Relaxed point defects in CH3ON5 (Cc)

Each is one defect in a periodic cell, named by the atoms that it adds and removes. Nearby atoms may have rearranged, and its site needn't be the most stable one. Unless it was free, the lattice is the bulk crystal's, which may come from another functional.

O in place of one N atom (C10H30N49O11, charge -1), loosely relaxed in r2SCAN+rVV10:
100
Lattice="-4.2936 0 9.2219 -5.8193 8.6648 -0.0058 -5.8193 -8.6648 -0.0058" pbc="T T T"
C -5.862 2.032 0.102
N -9.497 -2.799 0.243
C -11.478 0.343 0.156
N -3.68 -4.522 0.298
N -3.661 -1.019 0.309
N -3.696 2.361 0.378
N -9.327 0.466 0.808
N -5.463 -1.836 1.135
N -5.459 -5.346 1.163
N -5.459 5.076 1.152
N -4.133 -5.134 1.341
N -9.943 -3.389 1.301
N -4.136 -1.616 1.349
N -11.257 -0.338 1.329
N -5.461 1.519 1.272
N -4.13 1.738 1.425
N -9.971 -0.205 1.656
H -6.027 -5.875 1.946
H -6.039 -2.365 1.898
H -6.046 4.545 1.94
H -6.087 0.973 2.068
H -6.203 7.753 2.111
O -6.674 -3.232 2.91
O -6.836 0.236 2.941
O -6.74 3.731 2.871
O -6.891 7.104 2.912
O -6.633 -6.708 2.96
H -9.185 -2.663 3.113
H -3.345 2.605 3.086
H -9.249 4.344 3.093
H -3.461 -0.593 3.277
H -9.43 0.598 3.31
N -9.069 -5.483 3.917
N -9.129 -2.228 4.033
N -6.843 4.327 4.041
N -9.178 4.735 4.032
N -6.779 -6.072 4.102
N -6.795 -2.621 4.069
N -12.679 -0.928 4.083
N -6.962 0.899 4.08
N -3.306 -0.251 4.22
N -9.324 1.133 4.168
H -9.913 -5.185 4.406
H -9.952 -1.748 4.415
H -9.959 5.272 4.412
C -7.924 -5.528 4.573
C -7.941 -2.134 4.602
C -8.109 1.327 4.644
H -10.117 1.642 4.562
C -7.98 4.81 4.59
H -3.993 0.356 4.663
C -7.885 8.358 4.712
N -5.774 -2.425 4.93
N -11.578 -0.861 4.858
N -5.912 1.227 4.872
N -5.812 4.505 4.895
N -11.619 2.736 5.012
N -7.592 -5.036 5.774
N -7.573 -1.623 5.786
N -7.719 1.925 5.777
N -7.606 5.283 5.786
N -11.93 -0.206 5.925
N -13.232 0.159 5.869
N -6.374 1.85 5.897
N -6.241 -1.819 5.969
N -12.11 3.36 6.03
N -6.273 5.085 5.95
H -8.206 -4.534 6.52
O -9.544 -6.792 6.598
H -8.168 -1.07 6.563
H -8.297 2.394 6.565
H -8.208 5.837 6.563
H -8.762 -7.374 6.668
H -4.404 1.466 7.186
O -8.895 -3.69 7.529
O -8.843 -0.252 7.482
O -8.921 6.628 7.457
H -11.351 -0.895 7.612
O -8.967 3.198 7.627
H -11.384 -4.423 7.689
H -5.601 -2.574 7.727
H -11.469 2.494 7.851
N -11.29 -1.311 8.553
N -8.966 -0.853 8.648
N -11.342 5.645 8.638
N -9.011 6.046 8.63
N -11.339 -4.754 8.653
N -9.003 -4.34 8.663
N -5.155 0.591 8.677
N -11.367 2.103 8.787
N -9.039 2.551 8.768
H -12.08 -1.835 8.925
H -12.089 -5.359 8.989
H -5.999 0.138 9.032
O -14.53 0.839 9.013
H -12.138 5.143 9.031
C -10.136 -4.853 9.2
C -10.114 -1.36 9.155
H -12.119 1.568 9.211
C -10.145 5.564 9.19

N in place of one C atom (C9H30N51O10, charge +1), loosely relaxed in r2SCAN+rVV10:
100
Lattice="-4.2936 0 9.2219 -5.8193 8.6648 -0.0058 -5.8193 -8.6648 -0.0058" pbc="T T T"
C -5.811 -4.814 0.025
C -5.783 -1.347 0.018
C -5.783 2.121 0.02
C -5.784 5.58 0.035
N -9.639 0.72 0.189
N -3.639 -4.512 0.347
N -9.443 -2.753 0.348
N -3.622 -0.999 0.324
N -3.63 2.451 0.361
N -11.426 -0.096 1.096
N -5.431 -5.33 1.204
N -5.396 -1.827 1.209
N -10.125 0.119 1.241
N -5.42 1.63 1.212
N -5.404 5.062 1.212
N -4.099 -5.124 1.385
N -9.895 -3.379 1.382
N -4.07 -1.599 1.378
N -4.094 1.849 1.404
H -6.017 -5.844 1.985
H -5.975 -2.382 1.992
H -6.012 1.106 1.976
H -5.986 4.518 1.986
H -6.443 7.684 2.179
O -6.629 -3.224 2.924
O -6.729 0.261 2.927
O -6.834 7.05 2.87
O -6.693 -6.69 2.966
O -6.681 3.704 2.952
H -9.164 -2.618 3.103
H -3.557 -0.865 3.062
H -9.204 0.967 3.115
H -3.395 2.647 3.146
H -9.209 4.323 3.121
N -9.082 -2.145 4.004
N -12.748 -0.915 4.009
N -3.432 -0.403 3.973
N -9.132 4.788 4.026
N -6.809 -6.069 4.121
N -9.139 -5.613 4.075
N -6.763 -2.624 4.088
N -6.831 0.848 4.096
N -9.147 1.353 4.052
N -6.809 4.314 4.11
H -9.894 -1.702 4.424
H -4.225 0.077 4.416
H -9.942 1.858 4.446
H -9.949 5.237 4.444
H -9.934 -5.112 4.474
C -8.068 8.275 4.521
C -7.948 -5.557 4.647
C -7.905 -2.115 4.608
C -7.958 1.376 4.635
C -7.956 4.82 4.627
N -11.709 -0.77 4.861
N -5.754 -2.468 4.972
N -5.817 0.983 4.973
N -11.606 2.76 4.983
N -5.8 4.495 4.991
N -13.474 0.104 5.694
N -7.575 -5.071 5.842
N -7.55 -1.639 5.809
N -7.586 1.839 5.837
N -7.595 5.32 5.82
N -12.152 -0.151 5.887
N -6.229 -1.87 6.013
N -6.268 1.582 6.026
N -12.07 3.364 6.026
N -6.271 5.103 6.027
H -14.047 0.596 6.422
H -8.162 -4.514 6.605
H -8.143 -1.11 6.563
H -8.167 2.395 6.615
H -8.177 5.854 6.571
O -9.144 -7.203 7.437
O -8.851 -0.249 7.524
O -8.854 -3.695 7.559
O -8.821 3.237 7.551
O -8.844 6.749 7.581
H -11.334 -0.93 7.736
H -5.648 0.916 7.659
H -11.346 2.631 7.749
H -11.382 -4.301 7.766
H -5.532 -2.616 7.766
N -5.615 0.505 8.611
N -14.959 0.905 8.57
N -11.295 -4.753 8.678
N -8.961 -4.319 8.712
N -11.279 -1.288 8.686
N -8.946 -0.839 8.692
N -11.264 2.178 8.661
N -8.939 2.624 8.71
N -11.28 5.673 8.708
N -8.948 6.106 8.725
H -6.351 -0.113 9.002
N -10.242 -8.27 9.148
H -12.105 -5.214 9.096
H -12.061 -1.825 9.067
H -12.067 1.717 9.072
H -12.061 5.131 9.082

N in place of one C atom (C9H30N51O10, charge -1), loosely relaxed in r2SCAN+rVV10:
100
Lattice="-4.2936 0 9.2219 -5.8193 8.6648 -0.0058 -5.8193 -8.6648 -0.0058" pbc="T T T"
C -5.839 -4.765 0.084
H -1.961 0.26 0.083
N -9.465 0.756 0.165
N -9.504 -2.749 0.281
N -3.691 -1.054 0.296
N -3.724 2.475 0.314
N -3.665 -4.532 0.367
N -5.509 -1.843 1.142
N -11.186 0.04 1.208
N -9.863 0.154 1.205
N -5.491 1.606 1.174
N -5.456 5.093 1.163
N -5.472 -5.251 1.274
N -9.953 -3.336 1.339
N -4.177 -1.651 1.33
N -4.138 -5.109 1.423
N -4.168 1.859 1.357
H -11.638 -0.709 1.808
H -6.082 -2.37 1.914
H -6.031 4.574 1.941
H -6.048 -5.839 2.001
H -6.053 1.071 1.955
O -6.651 7.018 2.833
O -6.686 -3.245 2.928
O -6.687 0.216 2.95
O -6.694 3.692 2.905
O -6.713 -6.711 2.978
H -9.183 -2.629 3.086
H -3.351 -0.914 3.097
H -9.201 0.86 3.06
H -9.22 4.333 3.127
H -3.381 2.563 3.156
N -9.125 -2.181 4.001
N -12.554 -1.037 3.991
N -3.248 -0.564 4.046
N -9.157 1.279 3.988
N -6.822 -6.107 4.134
N -9.138 -5.646 4.06
N -6.808 -2.638 4.088
N -6.831 0.84 4.1
N -6.805 4.277 4.079
N -9.134 4.733 4.062
H -9.953 -1.701 4.384
H -9.973 1.754 4.376
H -9.955 -5.176 4.453
H -4.005 -0.032 4.465
H -9.911 5.265 4.453
C -7.951 -2.128 4.602
C -7.983 1.346 4.596
C -7.935 4.782 4.623
C -7.844 8.142 4.582
C -7.96 -5.596 4.659
N -11.513 -0.876 4.835
N -5.777 4.424 4.944
N -5.801 -2.464 4.969
N -5.828 1.031 4.991
N -11.628 2.739 4.998
N -7.598 -5.088 5.844
N -7.601 -1.633 5.799
N -13.296 -0.06 5.775
N -7.648 1.852 5.79
N -7.559 5.247 5.821
N -11.971 -0.291 5.904
N -6.277 -1.857 6.003
N -6.324 1.644 6.012
N -12.093 3.355 6.034
N -6.237 5.014 5.998
H -8.251 2.382 6.544
H -8.184 -4.562 6.609
H -8.196 -1.077 6.566
H -8.174 5.808 6.611
H -14.218 0.591 6.916
O -8.956 -7.325 7.355
O -8.882 6.594 7.449
O -8.871 -0.243 7.492
O -8.945 3.224 7.506
O -8.872 -3.711 7.581
H -11.399 -0.865 7.635
H -5.608 -2.603 7.729
H -11.423 2.575 7.711
H -11.387 -4.293 7.805
H -5.68 1.179 8.105
N -11.335 -1.266 8.583
N -11.352 2.122 8.625
N -11.322 5.575 8.615
N -9 6.054 8.639
N -9.102 -7.429 8.713
N -8.99 -4.313 8.746
N -9.001 -0.854 8.651
N -9.041 2.622 8.672
N -11.337 -4.641 8.765
H -12.134 -1.767 8.971
H -12.161 1.608 8.999
H -12.121 5.109 9.044
N -10.119 -8.463 9.065
H -12.083 -5.254 9.097
N -5.535 0.961 9.1
C -10.153 -1.344 9.169
C -10.168 2.091 9.205
C -10.134 5.561 9.189

N in place of one H atom (C10H29N51O10, charge +1, atomic moments summing to 0.7 μB), loosely relaxed in r2SCAN+rVV10:
100
Lattice="-4.2936 0 9.2219 -5.8193 8.6648 -0.0058 -5.8193 -8.6648 -0.0058" pbc="T T T"
C -5.618 -8.216 -0.005
C -6.136 1.963 0.048
N -4.024 2.514 0.049
N -3.73 -4.447 0.27
N -9.455 -2.735 0.325
N -3.586 -0.886 0.319
N -9.352 0.75 0.499
N -8.092 1.079 0.641
N -5.499 -5.285 1.168
N -5.325 -1.797 1.204
N -11.179 -0.093 1.196
N -5.598 1.621 1.227
N -4.307 1.971 1.197
N -5.406 5.081 1.178
N -4.17 -5.056 1.324
N -9.904 -3.348 1.366
N -4.017 -1.476 1.385
N -9.908 0.096 1.518
H -5.996 4.543 1.944
H -6.052 -5.818 1.968
H -5.885 -2.361 1.978
H -12.058 -0.859 2.148
H -6.134 0.979 2.254
O -6.779 7.174 2.791
O -6.583 -3.215 2.915
H -3.348 2.757 2.933
O -6.73 3.734 2.89
O -6.644 -6.687 2.953
H -3.491 -0.734 3.042
H -9.131 -2.62 3.078
O -6.524 0.278 3.098
H -9.257 4.337 3.082
H -9.199 0.861 3.226
N -9.126 -5.482 3.852
N -9.048 -2.134 3.972
N -12.676 -0.881 3.976
N -3.346 -0.293 3.961
N -6.847 4.343 4.049
N -9.182 4.762 4.008
N -6.836 -6.086 4.11
N -6.728 -2.624 4.081
N -9.1 1.337 4.122
H -9.949 -5.025 4.243
N -6.731 0.964 4.218
H -9.87 -1.709 4.396
H -4.124 0.155 4.444
H -9.991 5.226 4.428
C -7.995 -5.53 4.538
C -7.982 8.312 4.517
C -7.877 -2.112 4.584
H -9.919 1.766 4.561
C -7.997 4.82 4.587
C -7.916 1.42 4.691
N -11.638 -0.8 4.836
N -5.83 4.529 4.92
N -5.726 -2.462 4.971
N -5.75 1.174 5.121
N -11.721 2.659 5.082
N -13.386 0.054 5.723
N -7.718 -5.097 5.777
N -7.526 -1.626 5.783
N -7.633 5.303 5.787
N -12.068 -0.226 5.895
N -7.589 1.943 5.883
N -6.207 -1.854 6.002
N -6.299 5.112 5.972
N -6.269 1.77 6.133
N -12.257 3.252 6.097
H -8.326 -4.546 6.51
H -8.13 -1.097 6.542
H -13.894 0.596 6.492
H -8.207 5.863 6.549
H -8.291 2.385 6.578
O -9.487 2.983 7.31
O -8.993 -3.69 7.484
O -8.842 -0.258 7.48
O -8.833 6.73 7.528
O -8.487 -7.065 7.616
H -11.242 -1.163 7.643
H -11.458 -4.335 7.713
H -5.542 -2.632 7.72
H -5.371 1.016 7.721
H -12.139 2.131 8.037
N -9.454 2.519 8.519
N -11.384 -4.776 8.631
N -11.189 -1.466 8.612
N -5.255 0.513 8.601
N -11.27 5.603 8.637
N -9.068 -4.282 8.652
N -8.906 -0.827 8.663
N -14.577 0.977 8.726
N -8.946 6.092 8.675
N -11.733 1.748 8.905
H -12.195 -5.247 9.025
H -11.966 -1.987 9.02
H -6.066 0.037 9.005
H -12.08 5.147 9.058
C -10.193 -4.801 9.206
C -10.008 -1.396 9.209
C -10.08 5.571 9.209

N in place of one H atom (C10H29N51O10, charge -1, atomic moments summing to 0.7 μB), loosely relaxed in r2SCAN+rVV10:
100
Lattice="-4.2936 0 9.2219 -5.8193 8.6648 -0.0058 -5.8193 -8.6648 -0.0058" pbc="T T T"
C -5.832 -4.868 0.008
H -1.946 0.166 0.005
C -5.79 2.16 0.027
N -9.553 -2.685 0.15
N -3.658 -4.597 0.301
N -3.731 -0.92 0.308
N -3.588 2.447 0.499
N -5.546 -1.82 0.994
N -7.94 0.167 1.049
N -5.472 5.132 1.095
N -5.44 -5.414 1.166
N -9.965 -3.286 1.219
N -11.334 -0.096 1.202
N -5.412 1.616 1.239
N -4.259 -1.52 1.318
N -9.055 0.036 1.255
N -9.923 3.434 1.325
N -4.099 1.833 1.507
H -6.153 -2.352 1.734
H -12.09 -0.587 1.823
N -10.133 -0.157 1.873
H -6.022 4.587 1.887
H -6.033 -5.921 1.96
H -5.998 1.169 1.979
O -6.812 -3.225 2.732
O -6.947 7.185 2.797
O -6.73 -6.68 2.939
O -6.66 3.739 2.867
H -9.281 -2.615 3.013
H -9.195 4.319 3.014
H -3.58 -0.78 3.161
O -6.651 0.213 3.249
H -3.456 2.542 3.177
H -9.26 0.834 3.511
N -6.886 -2.668 3.922
N -9.133 4.811 3.905
N -9.206 -2.225 3.954
N -12.776 -0.869 3.961
N -6.811 4.349 4.021
N -6.836 -6.025 4.076
N -9.175 -5.648 4.074
N -3.444 -0.39 4.092
H -9.988 -1.679 4.321
N -9.091 1.408 4.326
H -9.951 5.295 4.279
N -6.765 0.909 4.352
H -9.973 -5.155 4.474
C -8.001 -2.163 4.5
H -4.198 0.134 4.539
C -7.964 4.853 4.52
C -7.978 -5.553 4.623
C -8.031 8.344 4.575
N -11.683 -0.699 4.738
H -9.884 1.902 4.73
N -5.837 -2.494 4.752
C -7.88 1.472 4.875
N -11.622 2.87 4.914
N -5.821 4.512 4.924
N -5.732 1.136 5.191
N -7.594 -1.695 5.685
N -13.394 0.205 5.713
N -7.635 5.334 5.727
N -7.6 -5.029 5.799
N -6.26 -1.906 5.821
N -12.063 -0.048 5.795
N -6.262 -5.185 5.957
N -7.497 2.057 6.012
N -6.317 5.107 5.956
N -6.175 1.833 6.19
H -8.152 -1.119 6.482
H -8.264 5.868 6.48
H -8.19 -4.502 6.573
H -14.149 0.811 6.604
H -8.141 2.713 6.891
O -9.184 -7.459 7.309
H -11.296 -0.9 7.414
O -8.757 -0.26 7.389
O -9.032 6.657 7.358
O -8.882 -3.717 7.549
H -5.649 -2.685 7.646
O -8.66 3.383 7.718
H -11.424 -4.344 7.774
H -5.542 0.925 7.798
H -11.17 2.7 7.804
N -11.199 -1.517 8.227
N -14.705 0.697 8.496
H -12.048 -1.891 8.649
N -8.957 -0.831 8.557
N -11.399 5.628 8.596
N -9.086 6.117 8.552
N -11.337 -4.736 8.712
N -8.987 -4.378 8.685
N -5.432 0.562 8.747
N -11.242 2.235 8.711
N -8.842 2.612 8.8
C -10.113 -1.4 8.971
H -12.129 5.013 8.957
H -12.116 -5.269 9.108
C -10.188 5.591 9.133
C -10.014 -8.251 9.209

N in place of one O atom (C10H30N51O9, charge -1), loosely relaxed in r2SCAN+rVV10:
100
Lattice="-4.2936 0 9.2219 -5.8193 8.6648 -0.0058 -5.8193 -8.6648 -0.0058" pbc="T T T"
C -5.831 -4.784 0.003
C -5.834 5.565 0.012
C -5.87 -8.227 0.107
N -9.502 0.646 0.232
N -3.675 -4.469 0.333
N -9.479 -2.79 0.264
N -3.768 2.476 0.28
N -3.666 -1.037 0.417
N -5.457 -5.295 1.182
N -5.497 -1.838 1.191
N -11.244 -0.136 1.222
N -5.532 1.607 1.155
N -5.43 5.077 1.191
N -9.913 -3.385 1.324
N -9.893 -0.024 1.287
N -4.208 1.861 1.326
N -4.13 -5.089 1.371
N -4.178 -1.633 1.438
H -6.049 -5.838 1.938
H -6.079 -2.377 1.944
H -6.091 1.06 1.948
H -11.803 -0.71 1.971
H -6.005 4.559 1.974
O -6.77 -6.678 2.876
O -6.714 0.219 2.917
O -6.712 3.71 2.928
O -6.712 7.101 2.916
O -6.644 -3.267 2.967
H -9.258 0.82 2.989
H -9.127 -2.641 3.094
H -3.48 2.566 3.11
H -9.236 4.366 3.114
H -3.324 -0.769 3.334
N -9.205 1.295 3.895
N -6.88 -6.09 4.045
N -9.206 -5.628 4.004
N -9.092 -2.22 4.023
N -9.159 4.773 4.046
N -6.767 -2.638 4.116
N -12.51 -0.953 4.086
N -6.879 0.845 4.065
N -6.831 4.31 4.093
N -3.158 -0.356 4.245
H -10.03 1.748 4.287
H -10.011 -5.171 4.433
H -9.919 -1.717 4.384
H -9.945 5.292 4.438
C -8.048 1.344 4.53
C -8.02 -5.597 4.584
C -7.919 -2.137 4.621
C -7.966 4.827 4.617
C -13.55 -0.369 4.724
H -3.911 0.121 4.731
N -11.41 -0.838 4.854
N -11.671 2.753 4.891
N -5.762 -2.442 4.994
N -5.9 1.041 4.979
N -5.817 4.471 4.968
N -7.742 1.848 5.735
N -7.641 -5.102 5.771
N -7.571 -1.626 5.812
N -7.604 5.31 5.813
N -11.771 -0.191 5.925
N -13.084 0.124 5.877
N -12.13 3.352 5.94
N -6.245 -1.83 6.021
N -6.422 1.648 5.988
N -6.283 5.078 6.008
H -8.217 -4.588 6.545
H -8.349 2.366 6.483
H -8.156 -1.092 6.59
H -8.21 5.865 6.585
H -8.334 -7.326 7.023
O -8.867 -3.68 7.531
O -9.019 3.219 7.48
O -8.932 6.645 7.493
N -9.157 -7.04 7.562
H -11.306 -0.854 7.639
O -8.769 -0.242 7.576
H -11.392 -4.33 7.73
H -11.474 2.517 7.682
H -5.592 -2.602 7.769
H -5.593 0.946 7.891
N -11.27 -1.276 8.58
N -11.411 2.11 8.616
N -9.095 2.617 8.647
N -11.331 -4.682 8.687
N -8.99 -4.266 8.699
N -8.939 -0.858 8.727
N -14.887 0.923 8.684
N -11.332 5.641 8.69
N -9.003 6.052 8.663
N -5.58 0.618 8.86
H -12.094 -5.263 9.034
H -12.088 -1.759 8.952
H -12.198 1.558 8.981
H -12.125 5.133 9.084
C -10.109 -1.348 9.204
H -6.339 0.024 9.188
C -10.218 2.082 9.185
